Relaxed structures: amorphous SiO2/HfO2 with an oxide layer of 50% Po and 50% Ra

Each slab has the added oxide between SiO2 below and HfO2 above. Learned potentials melted, quenched and relaxed it. DFT then relaxed only its middle, for up to 12 steps.

A slab (Hf24O108Po4Ra4Si24), relaxed in r2SCAN:
164
Lattice="10.5 0 0 0 10.5 0 0 0 30" pbc="T T F"
O 4.412 6.795 5.37
O 7.144 5.593 5.471
O 6.762 8.245 5.509
O 9.366 8.758 5.518
O 7.743 0.365 5.703
O 1.712 7.989 5.7
O 1.966 5.513 5.905
Si 6.051 6.814 5.885
O 9.973 4.476 5.952
Si 2.872 6.86 6.09
Si 7.913 9.271 6.098
O 7.751 3.126 6.248
Si 8.308 4.665 6.274
Si 0.274 8.526 6.338
O 5.55 1.588 6.379
Si 7.18 1.645 6.579
Si 0.908 4.649 6.811
O 0.64 10.018 6.829
O 3.124 0.401 6.93
O 1.903 3.441 7.334
Si 4.538 0.977 7.497
O 5.881 6.712 7.496
O 10.245 7.582 7.537
O 8.402 5.485 7.672
O 3.268 7.054 7.668
O 7.734 9.245 7.747
Si 1.796 0.036 7.8
O 4.245 4.676 7.872
O 7.498 1.3 8.156
O 0.429 5.288 8.244
Si 3.195 3.532 8.346
Si 4.544 6.226 8.254
Si 9.655 6.299 8.322
O 5.365 10.351 8.347
O 4.045 2.17 8.455
O 1.057 1.199 8.694
Si 6.973 10.341 8.705
O 2.264 9.379 8.845
O 4.814 6.384 9.811
O 2.898 4.008 9.857
O 9.42 6.478 9.902
Si 0.611 1.202 10.285
O 7.146 10.253 10.28
Si 1.9 9.037 10.395
O 1.168 7.616 10.535
Po 6.709 4.063 10.576
O 9.562 1.521 10.659
O 5.89 2.154 10.745
O 0.902 10.229 10.886
O 1.405 2.351 11.049
Si 0.15 6.451 11.04
O 0.842 4.983 11.084
Si 2.016 3.867 11.222
O 3.251 9.147 11.222
Si 6.477 0.747 11.399
Si 4.64 6.4 11.47
O 8.338 3.608 11.574
O 5.632 5.079 11.877
O 5.345 7.8 11.938
Si 8.924 2.132 12.038
O 3.255 6.24 12.112
O 5.299 10.477 12.142
O 7.645 1.204 12.415
Si 4.402 9.077 12.373
O 9.996 6.819 12.452
O 2.838 3.657 12.601
O 9.874 2.244 13.309
O 7.912 5.466 13.595
O 0.052 4.717 13.726
Si 9.374 5.93 13.741
O 3.884 9.116 13.844
Po 3.061 2.047 13.933
Ra 1.991 7.041 14.416
Si 10.443 3.289 14.479
O 4.502 3.112 14.733
O 1.41 2.659 14.908
O 7.854 9.865 14.852
O 9.667 6.758 15.101
Po 6.14 0.159 15.178
Ra 6.155 6.445 15.26
O 9.608 3.364 15.825
O 3.697 6.138 16.134
O 3.551 0.982 16.179
O 5.48 9.071 16.214
O 1.241 5.355 16.501
Ra 9.401 8.899 16.653
O 6.364 1.399 16.761
Hf 4.834 2.962 16.838
O 2.03 8.648 16.771
O 6.08 4.424 17.06
Hf 3.676 9.696 17.066
Po 9.832 5.113 17.205
Si 2.742 5.487 17.249
O 3.173 3.935 17.514
O 7.544 6.753 18.075
Ra 1.416 1.74 18.337
O 10.152 3.607 18.609
O 2.609 6.446 18.579
O 10.403 6.83 18.555
O 4.874 2.377 18.731
O 5.197 9.888 18.726
O 7.8 9.985 18.712
O 0.083 9.809 18.775
O 2.723 9.955 18.801
O 7.475 3.076 19.041
Hf 6.618 5.026 18.973
O 5.264 6.629 19.041
Hf 1.5 8.275 19.033
Hf 6.656 1.208 19.134
Hf 6.639 8.288 19.235
O 8.166 5.12 20.239
Hf 9.337 10.096 20.334
Hf 9.206 3.111 20.39
O 2.896 4.552 20.436
Hf 3.845 6.291 20.415
Hf 9.573 6.518 20.442
O 8.252 8.18 20.449
O 8.127 1.23 20.522
Hf 4.015 2.952 20.524
O 2.943 8.158 20.5
Hf 4.002 10.044 20.453
O 2.943 1.313 20.568
O 0.043 1.431 20.701
O 5.46 4.683 20.725
O 0.325 8.239 20.817
O 5.511 1.157 20.855
O 0.062 4.79 20.938
O 5.533 8.46 20.904
O 4.309 3.034 22.523
O 9.563 3.033 22.499
O 4.308 6.534 22.522
O 9.562 6.532 22.499
O 4.308 10.033 22.523
O 9.562 10.032 22.499
O 1.591 3.026 22.709
O 6.836 3.035 22.707
O 1.59 6.528 22.706
O 6.835 6.533 22.707
O 1.591 10.029 22.709
O 6.834 10.034 22.709
Hf 0.477 1.278 22.987
Hf 5.721 1.284 23.004
Hf 0.477 4.777 22.984
Hf 5.721 4.783 23.005
Hf 0.476 8.279 22.985
Hf 5.721 8.282 23.005
Hf 3.056 3.027 24.106
Hf 8.313 3.032 24.087
Hf 3.055 6.527 24.104
Hf 8.313 6.531 24.087
Hf 3.057 10.027 24.106
Hf 8.312 10.032 24.087
O 1.908 1.277 24.527
O 4.352 1.281 24.479
O 7.165 1.285 24.522
O 9.604 1.282 24.455
O 1.909 4.778 24.522
O 4.352 4.781 24.48
O 7.167 4.784 24.523
O 9.607 4.779 24.455
O 1.909 8.277 24.523
O 4.352 8.279 24.48
O 7.167 8.282 24.521
O 9.606 8.283 24.454

A slab (Hf24O108Po4Ra4Si24), relaxed in r2SCAN:
164
Lattice="10.5 0 0 0 10.5 0 0 0 30" pbc="T T F"
O 4.008 6.889 5.394
O 0.987 2.714 5.532
O 1.86 5.415 5.52
O 1.375 8.033 5.578
O 0.278 0.039 5.724
O 5.607 4.732 5.764
O 6.736 7.254 5.779
O 9.162 8.438 5.932
Si 2.464 6.873 5.991
O 5.872 1.86 6.115
Si 5.41 6.345 6.088
Si 0.933 4.253 6.153
Si 0.179 8.973 6.231
O 9.908 4.815 6.259
Si 1.073 1.298 6.383
O 6.916 9.828 6.377
O 2.594 0.757 6.605
Si 6.163 3.413 6.581
O 7.766 3.491 6.6
Si 7.649 8.38 6.569
Si 6.219 0.589 7.112
Si 8.824 4.387 7.399
O 2.664 7.051 7.611
O 1.383 4.031 7.683
O 5.21 6.527 7.687
O 4.829 0.07 7.808
O 0.377 8.959 7.829
O 0.527 1.597 7.913
Si 3.307 0.58 8.06
O 5.564 3.476 8.082
O 8.032 5.595 8.079
O 7.292 1.156 8.224
O 7.77 8.082 8.18
Si 3.836 6.4 8.538
O 9.531 3.603 8.64
O 3.392 2.081 8.682
Si 0.557 3.048 8.662
O 3.46 4.846 8.66
Si 4.21 3.451 8.946
O 2.446 10.055 9.022
Si 7.845 6.803 9.166
Si 0.965 9.441 9.266
Si 7.502 0.822 9.759
O 3.979 7.071 9.978
O 1.238 3.077 10.105
O 6.567 6.605 10.162
O 9.144 6.909 10.153
O 1.022 8.064 10.151
O 0.074 10.421 10.192
O 7.895 9.833 10.286
O 6.092 1.333 10.367
O 8.766 1.536 10.481
O 4.716 3.441 10.557
Si 5.244 7.015 11.02
Si 6.07 2.74 11.136
O 7.302 3.794 11.058
Si 10.252 7.633 11.068
Si 9.184 10.484 11.159
Si 0.893 3.449 11.636
O 9.995 4.273 11.581
O 5.372 8.527 11.587
O 9.655 8.958 11.923
Si 8.474 4.244 12.117
O 4.768 6.028 12.247
O 2.096 4.312 12.322
O 0.794 2.044 12.44
O 0.363 6.946 12.394
O 8.558 0.486 12.696
O 6.205 2.135 12.713
O 8.054 5.675 12.727
Po 2.63 6.264 13.026
O 8.527 3.108 13.309
Si 7.715 1.682 13.422
Po 5.181 9.368 13.44
Si 1.439 1.406 13.787
Hf 0.184 8.612 13.816
O 1.297 10.263 13.751
O 3.078 1.708 13.867
O 3.729 8.038 13.942
Po 4.338 3.456 13.982
O 6.761 8.317 14.086
Hf 7.189 6.33 14.377
O 3.275 5.199 14.613
O 6.292 4.526 14.716
O 1.099 7.126 14.822
O 7.453 1.342 14.948
O 0.796 2.001 15.117
O 9.542 8.703 15.359
O 8.683 6.159 15.572
O 4.739 9.58 15.677
O 4.472 3.101 15.979
Ra 9.25 3.344 16.017
O 5.711 6.636 16.037
Po 4.03 7.814 16.372
Ra 2.804 0.961 16.639
Hf 10.262 7.189 16.594
Hf 5.663 4.665 16.72
Ra 7.443 9.907 16.749
O 1.471 8.152 17.258
O 0.571 0.422 17.948
O 10.07 5.443 17.915
O 7.157 4.593 17.97
O 4.905 8.498 18.047
O 4.558 5.255 18.226
O 9.484 8.382 18.159
O 5.7 1.735 18.738
O 8.893 2.149 18.724
Hf 1.038 9.083 18.994
O 2.219 2.384 19.189
O 2.856 10.296 19.262
Hf 0.283 1.63 19.446
Hf 8.944 4.824 19.528
Ra 2.163 5.203 19.656
O 2.411 7.816 19.732
O 7.735 10.133 19.665
Hf 5.916 5.158 19.777
O 7.666 6.475 19.797
Hf 7.322 1.629 19.885
Hf 3.974 1.657 19.894
Hf 4.118 8.732 19.896
Hf 8.572 8.275 19.985
O 10.401 3.626 20.334
O 7.396 3.704 20.315
O 4.756 3.533 20.431
O 5.077 6.929 20.425
O 10.285 7.256 20.372
O 0.024 10.384 20.401
O 5.059 0.004 20.511
O 3.706 1.733 22.039
O 8.957 1.736 22.028
O 3.706 5.232 22.039
O 8.96 5.238 22.025
O 3.702 8.74 22.04
O 8.956 8.747 22.025
O 0.988 1.737 22.23
O 6.234 1.734 22.233
O 0.988 5.234 22.227
O 6.234 5.237 22.225
O 0.985 8.739 22.232
O 6.232 8.737 22.226
Hf 5.121 3.485 22.519
Hf 10.373 3.485 22.51
Hf 5.12 6.986 22.52
Hf 10.375 6.986 22.508
Hf 5.117 10.486 22.522
Hf 10.372 10.489 22.513
Hf 2.458 1.734 23.625
Hf 7.712 1.735 23.616
Hf 2.457 5.232 23.623
Hf 7.71 5.237 23.61
Hf 2.456 8.736 23.626
Hf 7.709 8.737 23.611
O 1.31 3.486 24.046
O 3.754 3.481 23.995
O 6.565 3.489 24.041
O 9.005 3.487 23.981
O 1.312 6.983 24.041
O 3.755 6.984 23.995
O 6.566 6.988 24.039
O 9.007 6.989 23.978
O 1.31 10.487 24.046
O 3.753 10.485 24.001
O 6.564 10.484 24.044
O 9.005 10.489 23.988

A slab (Hf24O108Po4Ra4Si24), relaxed in r2SCAN:
164
Lattice="10.5 0 0 0 10.5 0 0 0 30" pbc="T T F"
O 7.545 0.778 5.23
O 10.329 0.141 5.346
O 1.851 8.677 5.458
O 4.796 1.503 5.574
O 2.276 0.732 5.724
O 6.737 3.185 5.742
O 2.401 5.958 5.676
Si 8.825 0.057 5.959
Si 6.364 1.635 5.987
O 4.416 7.71 5.96
O 8.548 8.969 5.954
Si 2.773 7.508 6.112
Si 1.202 10.078 6.052
O 2.776 3.269 6.234
O 6.147 5.694 6.154
Si 3.366 1.736 6.341
Si 2.027 4.667 6.644
O 0.393 4.509 6.69
Si 6.69 4.343 6.855
O 9.346 6.672 6.895
Si 5.548 6.995 6.916
Si 8.456 7.984 7.22
O 8.212 4.478 7.398
O 6.854 7.806 7.428
O 8.913 0.657 7.491
Si 9.656 5.201 7.506
O 6.475 1.238 7.57
O 0.888 9.844 7.642
O 2.497 7.604 7.711
O 3.584 1.217 7.857
O 5.593 3.934 7.997
O 2.55 5.073 8.132
O 4.798 6.534 8.276
O 9.142 8.653 8.524
Si 7.773 1.135 8.553
Si 3.217 6.475 8.622
Si 0.05 9.358 8.944
O 10.115 5.268 9.053
O 8.254 2.537 9.209
Si 3.844 1.276 9.426
Si 5.313 3.735 9.603
O 7.458 0.193 9.827
O 5.2 2.119 9.784
O 0.835 8.214 9.824
O 10.327 0.045 10.044
O 2.572 2.082 10.041
O 4.071 10.313 10.06
O 3.084 6.74 10.175
O 6.652 4.336 10.335
O 3.964 4.23 10.365
Si 7.87 3.284 10.599
Si 10.367 4.975 10.605
O 5.408 7.349 10.69
O 1.311 4.335 10.753
Si 2.631 3.434 10.953
O 9.162 4.043 11.18
Po 7.213 7.533 11.268
Si 7.354 0.601 11.422
O 10.202 6.389 11.383
Si 0.727 7.686 11.378
O 7.276 2.203 11.634
Si 4.411 10.083 11.645
Si 3.619 7.104 11.689
Si 10.298 10.441 11.695
O 6.062 10.219 11.901
O 8.738 0.157 12.136
O 1.991 7.264 12.235
O 3.978 8.648 12.166
O 10.48 8.894 12.16
O 0.898 0.913 12.326
O 3.612 0.682 12.482
O 2.596 2.982 12.497
O 4.202 6.012 12.688
Si 2.3 1.459 13.066
O 7.071 6.891 13.113
Po 8.304 5.063 14.129
O 6.732 1.156 14.394
O 2.265 1.295 14.622
O 8.913 3.238 14.684
Hf 4.975 6.027 14.678
Po 6.798 9.709 14.948
O 6.473 4.728 14.99
O 5.834 7.63 15.369
O 9.186 6.109 15.504
Hf 7.922 2.015 15.888
O 3.521 5.903 15.861
Po 2.74 10.085 16.039
O 8.319 10.429 16.108
O 0.7 10.11 16.296
Ra 0.967 6.953 16.461
O 5.531 10.036 16.481
O 3.356 1.008 17.241
O 9.452 2.023 17.163
O 6.556 2.329 17.286
Hf 9.828 0.126 17.811
O 2.675 8.597 17.86
O 9.578 8.569 17.984
Hf 5.264 0.988 18.05
Ra 6.148 7.711 18.132
Ra 2.072 3.01 18.547
O 0.711 0.748 19.113
O 8.296 0.434 19.171
O 8.255 6.17 19.289
Ra 8.269 3.188 19.422
O 0.998 6.505 19.36
O 4.361 1.996 19.494
O 4.138 6.725 19.492
O 5.529 10.147 19.489
Hf 9.703 7.636 19.683
Hf 2.535 7.951 19.787
O 0.143 3.856 20.212
O 0.625 8.831 20.523
O 2.843 4.359 20.737
O 6.267 4.683 20.707
O 8.115 8.493 20.691
O 3.008 9.682 20.655
Hf 1.016 0.229 21.025
Hf 4.363 0.654 20.973
Hf 7.859 10.445 21.03
Hf 1.037 5.27 21.106
Hf 4.422 5.521 21.066
Hf 7.599 6.124 21.168
O 9.592 0.948 21.526
O 6.275 1.168 21.577
O 2.551 1.481 21.591
O 9.688 6.437 21.571
O 2.636 6.772 21.609
O 5.935 7.023 21.649
O 0.865 0.174 23.234
O 4.374 0.172 23.234
O 7.884 0.174 23.234
O 0.872 5.423 23.241
O 4.373 5.422 23.238
O 7.875 5.424 23.236
O 0.872 2.701 23.428
O 4.373 2.698 23.429
O 7.875 2.701 23.425
O 0.87 7.949 23.43
O 4.371 7.947 23.43
O 7.872 7.95 23.425
Hf 2.62 1.587 23.717
Hf 6.125 1.585 23.715
Hf 9.623 1.582 23.719
Hf 2.619 6.833 23.724
Hf 6.123 6.834 23.72
Hf 9.62 6.832 23.721
Hf 0.872 4.167 24.823
Hf 4.373 4.17 24.82
Hf 7.875 4.168 24.819
Hf 0.869 9.421 24.818
Hf 4.372 9.42 24.817
Hf 7.874 9.42 24.816
O 2.619 0.213 25.185
O 6.125 0.213 25.185
O 9.623 0.212 25.196
O 2.622 3.021 25.244
O 6.124 3.021 25.243
O 9.622 3.017 25.246
O 2.622 5.463 25.196
O 6.124 5.462 25.191
O 9.618 5.46 25.195
O 2.621 8.274 25.245
O 6.123 8.272 25.244
O 9.62 8.268 25.246

A slab (Hf24O108Po4Ra4Si24), relaxed in r2SCAN:
164
Lattice="10.5 0 0 0 10.5 0 0 0 30" pbc="T T F"
O 3.939 5.173 5.287
O 6.318 6.711 5.264
O 8.316 8.392 5.442
O 1.421 1.264 5.518
O 9.181 1.003 5.584
O 1.202 4.577 5.582
O 3.978 0.631 5.719
O 0.269 9.429 5.719
O 8.992 4.563 5.78
O 10.44 6.802 5.79
O 5.67 9.144 5.751
O 6.534 1.057 5.943
Si 5.37 5.598 5.956
Si 6.825 8.054 6.025
Si 0.126 0.5 6.101
O 6.305 4.277 6.112
Si 9.786 8.22 6.149
Si 2.709 4.539 6.175
Si 10.389 5.257 6.263
Si 5.329 0.082 6.393
Si 2.78 1.459 6.387
O 3.137 3.019 6.472
Si 7.97 1.132 6.665
Si 7.769 4.099 6.77
O 8.038 2.604 7.301
O 4.993 6.322 7.356
O 2.613 5.385 7.559
O 0.086 0.824 7.714
O 7.034 8.044 7.654
O 9.595 8.329 7.764
O 8.042 10.459 7.777
O 2.591 0.856 7.888
O 10.423 5.112 7.897
O 5.168 0.045 8.016
O 7.86 4.992 8.12
Si 8.206 8.943 8.343
Si 3.793 6.082 8.399
Si 1.27 0.757 8.815
Si 9.235 4.966 8.989
O 3.756 7.429 9.268
O 4.059 4.758 9.411
Si 5.134 0.548 9.599
O 1.302 9.894 9.678
O 1.127 2.025 9.751
O 4.3 1.995 9.808
O 8.906 6.339 9.904
O 8.487 9.215 9.889
O 9.571 3.888 10.114
O 6.432 7.613 10.076
O 6.528 0.936 10.277
Si 4.865 8 10.341
O 4.646 9.621 10.367
Si 4.013 3.491 10.459
Si 7.698 6.867 10.855
Si 1.495 2.147 11.322
O 2.636 3.288 11.329
Si 1.329 9.773 11.299
Si 8.733 9.365 11.478
O 4.975 4.11 11.621
O 7.991 2.572 11.656
Si 9.332 3.437 11.692
O 6.976 5.666 11.656
O 4.638 6.983 11.659
Si 6.968 1.316 11.849
O 2.191 8.485 11.761
O 10.306 9.575 11.821
O 1.96 0.669 11.858
O 8.295 7.879 11.986
O 0.149 2.535 12.08
Si 5.435 5.571 12.098
O 7.915 0.01 12.189
Po 1.444 6.638 12.38
O 9.383 4.625 12.768
O 5.841 1.542 12.911
O 5.25 5.618 13.721
O 2.496 6.895 14.171
Po 4.501 7.397 14.514
O 8.431 2.431 14.644
Hf 9.122 4.33 14.838
Po 10.146 8.339 14.805
O 8.511 9.513 14.819
O 9.558 6.479 15.036
Ra 5.375 2.978 15.123
O 2.851 3.087 15.708
Hf 8.768 0.843 15.801
O 10.482 3.762 16.078
O 0.179 0.65 16.179
O 7.724 4.721 16.181
O 4.544 6.768 16.293
O 10.386 8.444 16.721
Hf 1.478 2.41 16.86
Ra 1.706 5.946 16.924
O 8.015 2.059 17.406
O 7.922 10.313 17.354
O 2.433 0.763 17.746
O 2.152 8.375 17.971
Hf 0.876 9.918 17.983
Po 8.544 4.058 18.091
Ra 7.809 7.66 18.085
O 1.639 3.728 18.26
O 10.491 1.322 18.794
O 7.004 4.996 18.828
O 9.745 5.701 18.931
Hf 8.541 0.693 19.132
O 3.172 6.004 19.246
O 9.689 9.382 19.218
O 4.237 2.638 19.273
O 4.324 9.555 19.381
Hf 3.273 0.93 19.663
O 8.617 2.685 19.802
Hf 2.943 7.9 19.789
Hf 2.888 4.079 19.927
O 1.712 9.868 20.04
O 7.078 10.256 20.208
O 1.931 2.083 20.6
O 1.212 7.473 20.797
Hf 0.023 2.546 20.938
O 1.102 4.419 20.868
Hf 10.319 5.916 20.989
Ra 6.378 3.675 21.073
Hf 0.057 9.251 21.066
Hf 5.399 9.598 21.082
O 9.647 0.684 21.398
O 4.225 7.936 21.431
O 4.263 0.645 21.484
O 9.265 7.7 21.501
O 3.908 4.281 21.592
O 9.221 4.296 21.591
O 0.101 2.475 23.169
O 5.352 2.476 23.171
O 0.102 5.984 23.167
O 5.352 5.981 23.171
O 0.103 9.482 23.168
O 5.352 9.482 23.171
O 2.824 2.485 23.365
O 8.074 2.486 23.365
O 2.825 5.984 23.366
O 8.073 5.985 23.363
O 2.824 9.484 23.364
O 8.076 9.483 23.364
Hf 3.94 0.734 23.654
Hf 9.19 0.735 23.652
Hf 3.939 4.235 23.657
Hf 9.187 4.236 23.654
Hf 3.939 7.736 23.654
Hf 9.19 7.734 23.652
Hf 1.354 2.481 24.753
Hf 6.604 2.482 24.755
Hf 1.353 5.983 24.753
Hf 6.604 5.983 24.755
Hf 1.354 9.483 24.753
Hf 6.606 9.483 24.754
O 0.06 0.734 25.125
O 5.312 0.735 25.127
O 0.061 4.236 25.123
O 5.311 4.233 25.129
O 0.06 7.736 25.125
O 5.311 7.737 25.127
O 2.501 0.734 25.178
O 7.752 0.733 25.177
O 2.501 4.233 25.181
O 7.752 4.235 25.181
O 2.501 7.733 25.179
O 7.753 7.732 25.179

A slab (Hf24O108Po4Ra4Si24), relaxed in r2SCAN:
164
Lattice="10.5 0 0 0 10.5 0 0 0 30" pbc="T T F"
O 1.486 5.811 5.164
O 2.027 2.975 5.42
O 1.448 0.438 5.458
O 0.643 8.482 5.52
O 9.312 0.175 5.839
O 3.98 1.221 5.835
O 10.128 4.132 5.917
Si 1.259 4.335 5.877
O 6.756 0.891 6.001
Si 1.515 7.2 6.073
O 5.111 9.277 6.082
Si 0.287 9.986 6.08
Si 2.407 1.551 6.154
O 3.102 7.544 6.287
Si 5.26 0.381 6.406
Si 8.188 0.898 6.813
Si 4.492 8.036 6.965
O 8.543 2.497 7.139
O 7.865 5.227 7.093
Si 9.067 4.085 7.172
O 5.612 6.841 7.16
O 1.867 4.511 7.38
O 0.76 6.857 7.479
O 0.387 9.993 7.703
O 2.063 1.444 7.784
O 5.217 0.581 8.007
Si 6.961 6.324 7.959
O 8.077 10.421 8.158
Si 0.943 5.465 8.3
O 10.018 4.666 8.423
O 7.754 7.709 8.392
O 4.125 8.691 8.422
Si 0.948 0.635 8.704
Si 4.861 9.972 9.115
Po 4.332 3.236 9.217
O 10.111 1.302 9.273
O 6.575 5.64 9.368
Si 8.792 0.344 9.63
O 6.319 3.142 9.591
O 1.511 5.605 9.763
O 6.214 9.346 9.76
O 1.648 10.235 9.808
Si 7.555 8.419 9.898
O 4.013 5.112 9.951
O 8.952 9.272 10.099
O 4.079 0.26 10.29
Si 6.971 4.447 10.392
O 8.556 4.388 10.642
O 8.181 1.072 10.897
Si 2.706 5.58 10.872
Si 2.588 0.306 10.991
O 2.167 1.909 11.053
O 7.4 7.595 11.316
O 2.692 7.006 11.584
O 6.259 4.463 11.842
O 2.527 4.354 11.916
Si 9.527 4.694 11.938
O 10.262 6.107 11.872
O 0.095 3.455 11.998
Po 0.697 7.966 12.119
Si 1.65 3.024 12.156
O 2.351 9.894 12.24
O 6.815 9.785 12.719
Si 7.53 8.318 12.842
Hf 8.314 0.585 12.909
O 9.112 8.808 13.01
O 7.369 2.345 13.195
Si 7.032 3.913 13.181
O 8.515 4.638 13.228
O 10.363 0.816 13.403
O 1.991 2.369 13.584
O 1.206 7.669 13.94
Ra 3.894 8.586 14.02
O 6.894 7.574 14.12
Si 1.195 1.109 14.305
O 6.085 4.337 14.412
O 2.101 10.489 14.941
O 8.243 0.501 15.032
Po 9.232 2.59 15.604
O 0.603 1.869 15.7
Ra 10.197 8.887 15.773
O 5.691 9.57 15.76
Si 5.968 3.832 15.955
O 5.94 2.229 16.058
O 8.441 6.736 16.222
O 9.955 4.437 16.292
O 4.718 7.068 16.292
Hf 6.597 7.787 16.278
Hf 6.81 0.431 16.515
O 7.414 4.28 16.636
O 4.696 4.417 16.723
Si 8.719 5.316 16.904
Ra 2.909 2.23 17.337
O 8.836 1.663 17.361
O 7.652 9.308 17.455
O 0.917 10.026 17.93
Hf 4.578 6.041 18.021
O 6.403 6.845 18.174
O 6.179 0.744 18.481
O 8.925 5.376 18.491
Hf 10.251 0.874 18.927
O 0.758 2.426 19.03
O 3.598 7.744 19.119
O 3.359 4.731 19.186
O 3.178 0.469 19.294
Po 7.131 2.691 19.288
O 5.916 4.571 19.258
Hf 1.943 9.22 19.502
O 8.305 7.963 19.561
Hf 7.282 9.748 19.615
O 8.374 1.011 19.861
Hf 7.536 5.975 19.855
O 0.854 7.557 20.016
O 0.295 10.047 20.42
Ra 0.625 4.664 20.5
O 5.656 2.366 20.647
O 8.128 3.88 20.582
O 5.562 9.58 20.606
Hf 4.415 4.396 20.829
Hf 4.235 0.83 20.871
O 5.78 6.364 20.901
Hf 4.404 7.794 20.988
Hf 9.722 8.184 20.988
O 3.284 2.704 21.379
O 8.763 6.336 21.422
O 3.09 9.512 21.392
O 8.277 9.584 21.448
O 3.261 6.101 21.48
O 4.448 0.93 23.076
O 9.695 0.939 23.064
O 4.452 4.432 23.074
O 9.697 4.437 23.068
O 4.452 7.925 23.079
O 9.7 7.934 23.069
O 1.921 0.925 23.26
O 7.168 0.94 23.268
O 1.922 4.425 23.262
O 7.17 4.442 23.273
O 1.926 7.924 23.267
O 7.17 7.937 23.271
Hf 3.038 2.677 23.553
Hf 8.283 2.689 23.553
Hf 3.04 6.173 23.557
Hf 8.285 6.188 23.557
Hf 3.038 9.676 23.558
Hf 8.283 9.689 23.551
Hf 0.448 0.927 24.648
Hf 5.699 0.935 24.662
Hf 0.449 4.425 24.651
Hf 5.699 4.435 24.664
Hf 0.45 7.926 24.652
Hf 5.701 7.932 24.666
O 4.405 2.684 25.031
O 9.656 2.685 25.024
O 4.402 6.176 25.039
O 9.654 6.183 25.03
O 4.402 9.682 25.037
O 9.652 9.689 25.022
O 1.597 2.674 25.075
O 6.848 2.686 25.084
O 1.595 6.172 25.076
O 6.847 6.188 25.09
O 1.593 9.675 25.076
O 6.845 9.686 25.081

A slab (Hf24O108Po4Ra4Si24), relaxed in r2SCAN:
164
Lattice="10.5 0 0 0 10.5 0 0 0 30" pbc="T T F"
O 3.78 10.468 5.213
O 1.109 0.936 5.291
O 9.047 0.356 5.502
O 6.567 9.819 5.471
O 8.426 7.992 5.63
Si 2.573 0.771 5.972
Si 8.095 9.594 6.004
Si 10.237 1.318 6.126
O 10.096 2.97 6.137
O 6.473 6.124 6.128
Si 5.128 10.182 6.137
O 3.135 2.263 6.311
O 8.878 5.301 6.375
Si 7.968 6.648 6.486
O 5.051 3.951 6.656
O 5.435 1.147 6.819
O 4.681 8.892 7.022
Si 4.541 2.48 7.107
Si 9.962 4.317 7.099
Si 5.628 5.337 7.279
O 0.673 5.413 7.378
O 2.347 10.496 7.408
O 8.275 9.634 7.616
O 10.433 0.871 7.681
O 2.32 7.533 7.797
O 4.578 6.407 7.887
Si 3.906 7.888 8.036
O 7.896 7.128 8.055
Si 0.96 6.769 8.272
O 10.276 7.886 8.26
Si 1.273 0.52 8.512
O 9.624 3.639 8.546
O 6.603 4.826 8.478
O 7.342 2.027 8.565
Si 8.754 8.41 8.568
O 4.354 2.448 8.713
O 1.836 1.983 9.045
Si 8.644 2.593 9.405
O 4.011 8.478 9.522
Po 5.773 1.112 9.557
Si 7.521 5.233 9.842
O 1.125 6.215 9.782
O 0.722 10.218 9.798
O 9.012 5.914 9.949
O 8.407 8.706 10.076
O 9.197 1.334 10.194
O 7.913 3.725 10.412
Si 2.09 2.274 10.632
Si 10.395 6.08 10.823
Si 10.467 0.529 11.121
O 3.144 1.091 11.073
O 6.734 5.978 11.088
Si 4.199 8.124 11.104
O 6.145 1.699 11.346
O 0.645 2.029 11.315
O 2.453 3.686 11.341
O 5.798 8.47 11.316
O 3.983 6.638 11.628
O 10.306 7.535 11.556
Si 9.084 8.577 11.556
O 0.111 4.844 11.821
O 9.286 10.118 11.941
O 3.357 9.148 11.981
Si 6.569 7.288 12.129
Si 2.653 0.059 12.283
O 1.065 10.364 12.268
Si 1.427 4.193 12.572
O 7.977 7.967 12.554
Po 7.396 3.694 12.844
O 8.381 2.033 13.416
O 2.193 5.35 13.355
Po 7.001 0.326 13.458
Hf 4.088 5.78 13.518
O 5.867 6.953 13.531
O 3.064 0.676 13.679
O 1.097 3.116 13.727
O 8.442 4.895 13.893
O 5.311 4.238 14.006
O 5.769 1.807 14.135
O 5.321 9.73 14.264
Po 0.41 1.701 15.01
Si 5.417 3.067 15.167
O 7.942 10.46 15.219
O 3.946 6.551 15.267
Hf 3.841 0.591 15.479
Hf 5.047 8.199 15.5
O 3.992 2.688 15.774
O 1.931 1.052 16.142
O 6.496 3.369 16.301
O 3.66 9.267 16.259
O 10.402 2.964 16.396
O 5.705 0.681 16.59
Ra 8.728 5.037 16.601
O 6.64 8.628 16.646
Si 7.04 10.214 16.607
O 7.805 0.371 17.845
Ra 2.911 3.877 17.947
Hf 6.368 2.107 18.187
O 8.023 3.342 18.471
O 4.507 1.565 18.929
Ra 9.812 1.572 19.158
O 3.706 6 19.248
O 5.576 3.8 19.288
O 9.282 5.683 19.297
O 1.609 9.356 19.428
O 2.005 2.056 19.495
O 4.267 9.2 19.489
Hf 3.085 0.302 19.788
Hf 3.016 7.709 19.877
O 6.892 1.518 20.119
Hf 7.668 4.568 20.062
O 6.579 6.283 20.136
O 1.05 4.182 20.739
Ra 6.836 9.039 20.683
Hf 4.954 5.507 20.898
O 1.305 7.266 20.852
Hf 5.358 2.386 20.973
Hf 10.36 5.809 20.971
Hf 0.325 9.235 21.143
O 9.26 10.386 21.094
O 1.459 0.492 21.392
Hf 1.843 2.567 21.422
O 4.02 0.841 21.492
O 3.674 3.743 21.47
O 9.034 4.229 21.499
O 4.083 7.303 21.506
O 9.343 7.594 21.539
O 6.346 4.053 21.584
O 0.046 2.246 23.158
O 5.299 2.247 23.164
O 0.049 5.742 23.156
O 5.298 5.748 23.164
O 0.048 9.243 23.158
O 5.302 9.243 23.162
O 2.774 2.249 23.36
O 8.019 2.247 23.352
O 2.772 5.75 23.358
O 8.021 5.75 23.351
O 8.023 9.247 23.352
O 2.771 9.251 23.36
Hf 9.136 0.499 23.64
Hf 3.888 4.001 23.649
Hf 9.136 3.998 23.638
Hf 9.138 7.498 23.639
Hf 3.887 0.499 23.651
Hf 3.885 7.501 23.65
Hf 1.3 2.248 24.744
Hf 6.553 2.246 24.746
Hf 1.3 5.746 24.744
Hf 6.555 5.748 24.745
Hf 1.298 9.247 24.745
Hf 6.555 9.245 24.746
O 0.007 0.498 25.113
O 5.261 0.497 25.12
O 0.006 3.999 25.112
O 5.26 4.001 25.121
O 0.006 7.498 25.113
O 5.259 7.503 25.12
O 2.447 0.499 25.175
O 7.702 0.497 25.167
O 2.448 3.998 25.172
O 7.701 3.998 25.164
O 2.446 7.498 25.173
O 7.703 7.496 25.169
